Relaxed surfaces of In6ReO12 (R-3)

Miller indices refer to the conventional cell with roughly a = 9.5 Å, c = 8.9 Å. A slab's termination, or an adsorbate's site, needn't be the most stable one. Unless it was free, the lattice is the bulk crystal's, which may come from another functional.

A (0001) slab (24 In, 48 O and 4 Re atoms, net moment 1.7 μB), relaxed in r2SCAN:
76
Lattice="9.5277 0 0 4.7639 8.2513 0 0 0 25.5215" pbc="T T F"
O 7.955 0.031 7.221
O 0.813 1.347 7.221
O 5.523 6.874 7.221
O 3.975 0.961 7.66
O 6.709 2.962 7.66
O 3.608 4.329 7.66
Re 0 0 8.068
In 6.111 1.032 8.145
In 2.602 2.443 8.145
In 5.578 4.776 8.145
In 8.554 3.415 8.57
O 10.584 3.861 8.577
O 7.579 5.406 8.577
In 11.822 5.7 8.57
O 10.419 7.236 8.577
In 8.208 7.388 8.57
O 1.607 0.149 9.309
O 8.595 1.317 9.309
O 4.09 6.785 9.309
O 5.567 1.317 10.204
O 3.121 2.771 10.204
O 5.603 4.163 10.204
O 8.698 3.723 10.71
O 11.482 5.671 10.71
O 8.403 7.108 10.71
In 10.875 3.74 11.16
In 7.329 5.215 11.16
In 10.379 7.548 11.16
Re 4.764 2.75 11.268
In 2.142 0.249 11.449
In 8.241 1.731 11.449
In 3.908 6.272 11.449
O 10.371 1.819 11.803
O 5.917 6.612 11.803
O 12.295 8.072 11.803
O 3.99 1.34 12.253
O 6.372 2.786 12.253
O 3.929 4.126 12.253
O 10.654 4.171 13.264
O 7.812 5.19 13.264
O 10.116 7.142 13.264
O 1.957 0.195 13.664
O 8.38 1.598 13.664
O 3.954 6.459 13.664
In 10.368 2.072 14.132
In 6.138 6.487 14.132
In 12.077 7.943 14.132
Re 9.528 5.501 14.269
In 3.913 0.629 14.369
In 7.027 3.075 14.369
In 3.352 4.548 14.369
O 5.874 1.187 14.82
O 2.855 2.57 14.82
O 5.563 4.494 14.82
O 8.897 3.861 15.281
O 11.263 5.775 15.281
O 8.423 6.867 15.281
O 10.315 1.367 16.211
O 5.554 6.887 16.211
O 12.715 8.249 16.211
In 6.078 0.891 16.955
O 3.887 1.006 16.974
In 2.497 2.542 16.955
O 6.713 2.863 16.974
O 3.692 4.382 16.974
In 5.717 4.818 16.955
Re 0 0 17.448
In 8.715 3.484 17.381
In 11.68 5.806 17.381
In 8.188 7.212 17.381
O 10.691 3.925 17.837
O 7.581 5.281 17.837
O 10.311 7.296 17.837
O 8.84 1.42 18.299
O 13.406 6.946 18.299
O 6.338 8.137 18.299

A (21-31) slab (48 In, 96 O and 8 Re atoms), relaxed in r2SCAN:
152
Lattice="12.5083 0 0 -3.2446 12.7051 0 0 0 27.0719" pbc="T T F"
O 1.469 11.702 7.533
O 7.723 11.703 7.535
O 4.283 3.663 8.303
O 10.537 3.663 8.302
O 3.968 7.4 8.419
O 10.222 7.401 8.419
O 1.113 2.038 8.576
O 7.367 2.037 8.576
O 1.165 9.122 8.603
O 7.42 9.122 8.603
O -2.598 10.379 8.671
O 3.656 10.377 8.671
In -1.4 5.507 9.032
In 4.855 5.507 9.033
In -0.971 9.012 8.978
In 5.283 9.011 8.978
Re 1.911 10.906 8.967
Re 8.165 10.906 8.967
In 1.856 0.136 9.334
In 8.111 0.136 9.334
In 5.421 2.057 9.297
In 11.675 2.057 9.296
In 2.094 7.327 9.308
In 8.348 7.327 9.308
In 2.442 3.374 9.441
In 8.695 3.374 9.442
O -0.093 11.192 9.54
O 6.161 11.192 9.54
O 0.067 6.834 9.636
O 6.321 6.835 9.637
O 2.721 12.633 9.653
O 8.974 12.634 9.654
O 3.487 1.541 9.871
O 9.742 1.542 9.872
O 2.93 5.378 10.024
O 9.184 5.379 10.023
O -0.188 4.041 10.315
O 6.069 4.04 10.314
O 2.01 10.498 10.961
O 8.264 10.498 10.961
O -1.105 9.055 11.054
O 5.149 9.056 11.054
O 2.035 7.58 11.424
O 8.29 7.58 11.424
O 1.841 0.089 11.456
O 8.095 0.089 11.457
O 1.965 3.236 11.589
O 8.221 3.237 11.59
O 5.573 1.857 11.684
O 11.828 1.857 11.686
In -0.197 10.906 11.762
In 6.057 10.906 11.763
In -0.009 7.358 11.86
In 6.246 7.36 11.862
In 3.314 1.564 12.049
In 9.568 1.564 12.05
Re 0.031 3.625 12.124
Re 6.286 3.626 12.124
In 2.897 12.405 12.07
In 9.151 12.405 12.07
In 2.884 5.509 12.196
In 9.138 5.508 12.195
In 3.276 8.998 12.222
In 9.532 8.997 12.222
O 0.711 5.419 12.434
O 6.964 5.419 12.434
O 4.49 4.054 12.632
O 10.745 4.054 12.634
O 4.375 7.075 12.711
O 10.63 7.074 12.711
O 0.916 12.36 12.789
O 7.17 12.36 12.789
O -2.151 10.723 12.956
O 4.103 10.723 12.956
O 0.524 9.374 13.248
O 6.777 9.372 13.246
O 0.48 3.198 13.826
O 6.734 3.197 13.824
O 3.154 1.848 14.116
O 9.409 1.848 14.116
O 0.088 0.211 14.283
O 6.342 0.211 14.283
O 2.882 5.496 14.361
O 9.136 5.497 14.361
O 2.767 8.517 14.44
O 9.021 8.517 14.438
O 0.293 7.151 14.638
O 6.547 7.152 14.638
In 10.234 3.574 14.85
In 3.981 3.573 14.85
In 4.373 7.062 14.876
In 10.628 7.063 14.877
Re 0.972 8.945 14.948
Re 7.226 8.946 14.948
In 4.361 0.166 15.002
In 10.615 0.166 15.002
In -2.31 11.007 15.022
In 3.944 11.007 15.023
In 1.012 5.21 15.21
In 7.266 5.212 15.212
In 1.201 1.665 15.309
In 7.454 1.665 15.309
O 1.684 10.714 15.388
O 7.938 10.714 15.386
O -0.963 9.334 15.482
O 5.292 9.335 15.483
O -1.033 4.99 15.648
O 5.222 4.99 15.648
O -0.837 12.482 15.615
O 5.417 12.482 15.616
O 2.108 3.515 16.018
O 8.362 3.515 16.018
O 5.248 2.073 16.11
O 11.502 2.073 16.111
O 1.189 8.531 16.757
O 7.446 8.53 16.757
O 4.327 7.192 17.048
O 10.582 7.192 17.049
O -2.484 11.029 17.2
O 3.77 11.03 17.201
O 0.937 5.736 17.435
O 7.191 5.737 17.436
O 1.292 12.643 17.419
O 7.547 12.642 17.418
O 1.097 1.379 17.532
O 7.35 1.379 17.532
In -1.438 9.196 17.63
In 4.816 9.197 17.63
In -0.853 12.435 17.738
In 5.402 12.435 17.738
In -1.091 5.244 17.764
In 5.163 5.244 17.764
In 1.836 10.514 17.775
In 8.091 10.513 17.776
In 2.403 7.063 18.039
In 8.657 7.063 18.04
Re 5.347 1.665 18.105
Re 11.601 1.665 18.105
In 1.974 3.56 18.094
In 8.228 3.559 18.094
O 3.602 2.194 18.401
O 9.855 2.192 18.401
O -0.162 3.448 18.469
O 6.092 3.449 18.469
O -0.11 10.534 18.496
O 6.145 10.533 18.496
O 3.289 5.171 18.653
O 9.543 5.17 18.653
O 2.974 8.908 18.769
O 9.229 8.908 18.77
O 5.788 0.869 19.539
O 12.043 0.868 19.537
